Relaxed point defects in HgZnSeS (R3m)

Each is one defect in a periodic cell, named by the atoms that it adds and removes. Nearby atoms may have rearranged, and its site needn't be the most stable one. Unless it was free, the lattice is the bulk crystal's, which may come from another functional.

P in place of one S atom (Hg12PS11Se12Zn12, charge +1), loosely relaxed in r2SCAN+rVV10:
48
Lattice="-8.1373 2.349 -6.6719 -2.0343 -8.2217 -6.6719 -10.1717 1.1745 6.6719" pbc="T T T"
Zn -10.192 -3.467 -10.185
Se -12.257 -4.646 -9.507
Se -8.197 -4.741 -9.416
Hg -11.706 -4.072 -7.089
Hg -16.576 -4.571 -6.958
Hg -7.879 -4.476 -6.892
Hg -10.186 -1.045 -6.699
Hg -8.087 2.285 -6.326
S -6.178 -5.884 -5.776
S -16.189 -2.457 -5.731
S -8.216 -2.33 -5.712
S -12.304 -2.102 -5.689
S -13.447 -6.043 -5.559
S -10.229 1.201 -5.6
P -11.276 -5.894 -5.542
Zn -6.177 -5.806 -3.47
Zn -10.431 -5.889 -3.357
Zn -16.238 -2.474 -3.423
Zn -4.054 -2.355 -3.418
Zn -12.233 -2.32 -3.381
Zn -8.172 -2.31 -3.386
Zn -14.252 1.121 -3.439
Zn -14.037 -6.021 -3.287
Zn -10.168 1.113 -3.293
Zn -6.074 1.073 -3.333
Se -8.236 -7.032 -2.829
Se -14.209 -3.624 -2.657
Se -10.199 -3.531 -2.685
Se -6.13 -3.493 -2.705
Se -16.252 -0.12 -2.673
Se -3.985 -0.019 -2.66
Se -2.046 -3.541 -2.634
Se -12.241 0.015 -2.55
Se -8.123 -0.014 -2.542
Hg -10.056 -3.573 -0.089
Hg -6.205 -3.376 -0.109
Hg -16.272 -0.071 -0.07
Hg -14.23 -3.538 -0.03
Hg -4.08 -0.055 -0.043
Hg -12.09 -0.139 0.098
Hg -8.179 0.346 0.201
S -12.165 -4.668 0.883
S -6.207 -1.079 0.92
S -10.071 -1.338 1.013
S -14.23 -1.183 0.953
S -16.14 2.231 1.018
Zn -10.15 -1.253 3.292
Se -10.135 0.971 4.361

P in place of one S atom (Hg12PS11Se12Zn12, charge +3), relaxed in r2SCAN+rVV10:
48
Lattice="-8.1373 2.349 -6.6719 -2.0343 -8.2217 -6.6719 -10.1717 1.1745 6.6719" pbc="T T T"
Hg -10.154 -5.861 -13.293
Zn -10.411 -3.536 -10.082
Se -12.373 -4.772 -9.32
Se -8.677 -5.012 -8.936
P -9.698 -5.588 -7.049
Hg -10.387 -1.074 -6.824
Hg -11.901 -4.517 -6.654
Hg -16.056 -4.794 -6.619
Hg -7.546 -4.353 -5.988
S -5.991 -6.092 -5.699
S -13.969 -5.836 -5.745
S -16.402 -2.428 -5.694
S -12.311 -2.282 -5.692
S -8.267 -2.137 -5.693
S -10.169 1.181 -5.712
Zn -14.264 -5.876 -3.462
Zn -15.848 -2.109 -3.547
Zn -6.192 -5.912 -3.369
Zn -12.27 -2.377 -3.371
Zn -8.217 -2.398 -3.361
Zn -4.09 -2.364 -3.45
Zn -6.231 0.972 -3.413
Zn -14.3 1.129 -3.373
Zn -10.286 1.105 -3.416
Zn -10.264 -5.931 -2.781
Se -6.146 -3.547 -2.706
Se -2.065 -3.548 -2.723
Se -4.105 -0.017 -2.726
Se -8.199 -7.097 -2.618
Se -14.264 -3.59 -2.574
Se -10.242 -3.558 -2.615
Se -8.281 -0.103 -2.64
Se -16.347 0.005 -2.578
Se -12.286 -0.045 -2.621
Hg -4.098 -0.242 -0.156
Hg -6.285 -3.629 -0.117
Hg -12.148 0.026 -0.004
Hg -7.815 0.202 0.027
Hg -14.101 -3.522 0.064
Hg -10.135 -3.282 0.058
Hg -16.194 0.108 0.057
S -14.218 -1.168 0.922
S -9.995 -0.954 0.927
S -12.095 -4.692 1
S -6.106 -1.299 0.978
S -16.217 2.429 0.996
Zn -10.187 -1.194 3.208
Se -10.275 1.115 4.078

P in place of one S atom (Hg12PS11Se12Zn12, charge +2, atomic moments summing to 0.6 μB), loosely relaxed in r2SCAN+rVV10:
48
Lattice="-8.1373 2.349 -6.6719 -2.0343 -8.2217 -6.6719 -10.1717 1.1745 6.6719" pbc="T T T"
Zn -10.16 -3.485 -10.149
Se -12.215 -4.726 -9.484
Se -8.164 -4.747 -9.389
Hg -12.021 -3.956 -7.109
Hg -16.62 -4.555 -6.959
Hg -7.778 -4.501 -6.875
Hg -10.123 -1.064 -6.711
Hg -8.107 2.286 -6.359
S -6.105 -5.912 -5.742
S -16.106 -2.469 -5.727
S -8.2 -2.371 -5.7
S -13.457 -6.098 -5.55
S -12.261 -2.083 -5.625
S -10.243 1.2 -5.642
P -11.354 -5.931 -5.516
Zn -14.29 1.145 -3.453
Zn -6.152 -5.833 -3.442
Zn -16.227 -2.464 -3.421
Zn -8.142 -2.395 -3.382
Zn -4.043 -2.355 -3.418
Zn -6.022 1.094 -3.36
Zn -14.058 -5.974 -3.254
Zn -10.412 -5.829 -3.319
Zn -12.222 -2.351 -3.31
Zn -10.17 1.041 -3.349
Se -8.242 -7.013 -2.836
Se -6.088 -3.523 -2.671
Se -16.261 -0.11 -2.678
Se -3.975 -0.024 -2.66
Se -14.21 -3.609 -2.62
Se -10.184 -3.516 -2.601
Se -2.034 -3.545 -2.642
Se -12.26 0.021 -2.599
Se -8.094 -0.047 -2.64
Hg -6.182 -3.272 -0.082
Hg -16.287 -0.07 -0.079
Hg -8.304 0.409 -0.053
Hg -9.998 -3.586 0.032
Hg -14.186 -3.535 0.011
Hg -12.119 -0.241 0.006
Hg -4.139 -0.069 -0.044
S -12.133 -4.68 0.915
S -6.288 -0.991 0.916
S -10.065 -1.28 0.999
S -14.247 -1.173 0.956
S -16.16 2.236 0.996
Zn -10.148 -1.24 3.292
Se -10.129 0.996 4.322

P in place of one S atom (Hg24PS23Se24Zn24, charge -1), relaxed in r2SCAN+rVV10:
96
Lattice="4.0687 -11.7452 -6.6719 8.1373 -9.3962 6.6719 -10.1717 -10.5707 0" pbc="T T T"
S -2.029 -19.954 -5.718
S 0.005 -16.432 -5.702
S 2.034 -12.918 -5.702
Zn -4.085 -23.483 -3.393
Zn -0.007 -23.503 -3.405
Zn -6.104 -19.994 -3.393
Zn -2.046 -19.975 -3.408
Zn 2.031 -19.983 -3.417
Zn -4.077 -16.463 -3.395
Zn 4.065 -16.458 -3.408
Zn 0.001 -16.44 -3.397
Zn -2.032 -12.934 -3.393
Zn 2.051 -12.92 -3.391
Zn -0.01 -9.404 -3.407
Se 6.105 -17.634 -2.658
Se 2.009 -10.565 -2.65
Se -0.01 -7.049 -2.662
Se -2.039 -24.666 -2.633
Se 0 -21.15 -2.65
Se 4.066 -21.155 -2.647
Se -4.052 -21.136 -2.636
Se -6.105 -17.632 -2.627
Se -2.03 -17.62 -2.643
Se 2.03 -17.639 -2.647
Se -4.068 -14.109 -2.633
Se 0.004 -14.098 -2.624
Se 4.071 -14.129 -2.649
Se -2.053 -10.577 -2.643
Hg -0.001 -28.18 -0.016
Hg 4.061 -28.188 -0.011
Hg 2.023 -24.665 -0.013
Hg 6.093 -24.667 0.005
Hg 0.014 -21.14 -0.021
Hg 4.089 -21.143 -0.022
Hg 8.153 -21.122 -0.014
Hg -2.013 -17.592 -0.015
Hg 2.046 -17.617 -0.018
Hg 6.107 -17.611 -0.034
Hg -8.13 -14.087 -0.016
Hg -4.066 -14.098 -0.001
Hg 0.05 -14.052 0.023
Hg 8.094 -14.062 0.014
Hg 4.063 -13.922 0.01
Hg -6.115 -10.561 -0.009
Hg -2.038 -10.567 -0.011
Hg 2.187 -10.645 0.011
Hg 5.96 -10.642 0.047
Hg 4.068 -7.091 0.021
Hg -4.067 -7.028 -0.025
Hg 0.001 -7.035 -0.037
Hg -2.014 -3.516 -0.007
S -2.01 -22.288 0.946
S -4.027 -18.775 0.941
S 2.047 -15.297 0.948
S 6.082 -15.292 0.936
S 1.998 -8.218 0.942
S 2.029 -29.362 0.964
S -0.014 -25.832 0.956
S 4.055 -25.845 0.975
S 2.055 -22.316 0.96
S 6.117 -22.317 0.974
S 0.006 -18.797 0.96
S 4.074 -18.803 0.96
S 8.133 -18.784 0.963
S -6.102 -15.276 0.956
S -2.015 -15.245 0.959
S -8.145 -11.741 0.963
S -4.086 -11.742 0.962
S -0.016 -11.706 0.953
P 4.063 -11.746 1.038
S -2.043 -8.211 0.952
S 0.008 -4.699 0.963
Zn -2.031 -22.332 3.241
Zn -4.074 -18.792 3.234
Zn 2.017 -15.277 3.243
Zn 6.093 -15.277 3.229
Zn -0.004 -11.761 3.248
Zn 2.031 -8.234 3.235
Zn 0.005 -25.857 3.261
Zn 2.04 -22.327 3.264
Zn -0.014 -18.8 3.262
Zn 4.055 -18.798 3.264
Zn -6.108 -15.264 3.261
Zn -2.042 -15.276 3.26
Zn 4.067 -11.758 3.311
Se 0.009 -23.502 4.026
Se -2.043 -19.979 4.021
Se 2.023 -19.976 4.031
Se -0.012 -16.455 4.032
Se -4.074 -16.444 4.027
Se 4.057 -16.448 4.019
Se -2.04 -12.929 4.033
Se 6.123 -12.942 4.042
Se 4.068 -9.383 4.036
Se 2.013 -12.941 4.055
Hg -2.04 -19.961 6.649

P in place of one S atom (Hg24PS23Se24Zn24, atomic moments summing to 0.7 μB), relaxed in r2SCAN+rVV10:
96
Lattice="4.0687 -11.7452 -6.6719 8.1373 -9.3962 6.6719 -10.1717 -10.5707 0" pbc="T T T"
S -2.034 -19.962 -5.732
S 0.004 -16.444 -5.702
S 2.036 -12.923 -5.69
Zn -4.075 -23.5 -3.396
Zn 0 -23.506 -3.408
Zn -6.097 -19.98 -3.415
Zn -2.005 -19.967 -3.43
Zn 2.038 -19.975 -3.402
Zn -4.076 -16.467 -3.399
Zn 0.012 -16.443 -3.394
Zn 4.074 -16.437 -3.391
Zn -2.026 -12.937 -3.397
Zn 2.063 -12.944 -3.378
Zn 0.006 -9.402 -3.389
Se -4.038 -21.131 -2.675
Se -2.024 -17.622 -2.65
Se -2.031 -24.666 -2.625
Se 0.01 -21.154 -2.647
Se 4.07 -21.157 -2.644
Se -6.105 -17.634 -2.619
Se 2.043 -17.629 -2.642
Se 6.107 -17.624 -2.648
Se -4.07 -14.109 -2.649
Se 0.01 -14.1 -2.627
Se 4.083 -14.117 -2.599
Se -2.025 -10.585 -2.635
Se 2.042 -10.581 -2.631
Se -0.004 -7.048 -2.646
Hg -0.011 -28.172 -0.028
Hg 4.055 -28.192 -0.025
Hg 2.022 -24.662 -0.028
Hg 6.081 -24.676 0.038
Hg 4.05 -21.163 -0.018
Hg -0.045 -21.145 -0.016
Hg 8.139 -21.137 0.022
Hg 6.095 -17.671 -0.028
Hg -2.027 -17.59 -0.02
Hg 2.04 -17.624 -0.012
Hg -8.143 -14.086 -0.032
Hg -4.074 -14.095 -0.021
Hg 0.051 -14.092 0.015
Hg 8.115 -14.084 0.022
Hg -6.106 -10.574 -0.012
Hg -2.022 -10.575 -0.006
Hg 5.912 -10.617 -0.049
Hg 2.12 -10.526 0.024
Hg 4.08 -7.056 0.029
Hg -4.078 -7.033 -0.03
Hg -0.061 -7.003 -0.025
Hg -2.042 -3.511 -0.015
Hg 4.123 -13.928 0.089
S -2.099 -22.29 0.934
S -4.043 -18.796 0.946
S 6.096 -15.327 0.938
S 2.018 -29.362 0.952
S 4.039 -25.854 0.972
S -0.009 -25.836 0.967
S 2.005 -22.319 0.954
S 6.095 -22.318 0.972
S -0.003 -18.798 0.954
S 4.065 -18.821 0.968
S 8.146 -18.791 0.979
S -6.111 -15.257 0.96
S 2.073 -15.29 0.951
S -2.021 -15.246 0.954
S -8.14 -11.747 0.966
S -4.061 -11.746 0.96
S 0.034 -11.731 0.956
P 4.032 -11.715 1.035
S -2.049 -8.227 0.963
S 1.988 -8.168 0.961
S -0.006 -4.677 0.971
Zn -2.056 -22.327 3.237
Zn -4.071 -18.808 3.248
Zn 6.094 -15.281 3.238
Zn 0.013 -25.853 3.276
Zn 2.035 -22.329 3.257
Zn 0 -18.814 3.256
Zn 4.073 -18.811 3.272
Zn -6.104 -15.258 3.267
Zn -2.039 -15.29 3.258
Zn 2.026 -15.293 3.25
Zn 0.003 -11.762 3.262
Zn 4.007 -11.747 3.339
Zn 2.03 -8.226 3.267
Se -0.015 -23.494 4.012
Se -2.039 -19.983 4.027
Se 2.037 -19.983 4.028
Se -4.074 -16.455 4.019
Se -0.004 -16.465 4.02
Se 4.07 -16.459 4.02
Se -2.033 -12.936 4.02
Se 6.084 -12.933 4.025
Se 2.002 -12.959 4.08
Se 4.062 -9.385 4.062
Hg 8.132 -9.398 6.656
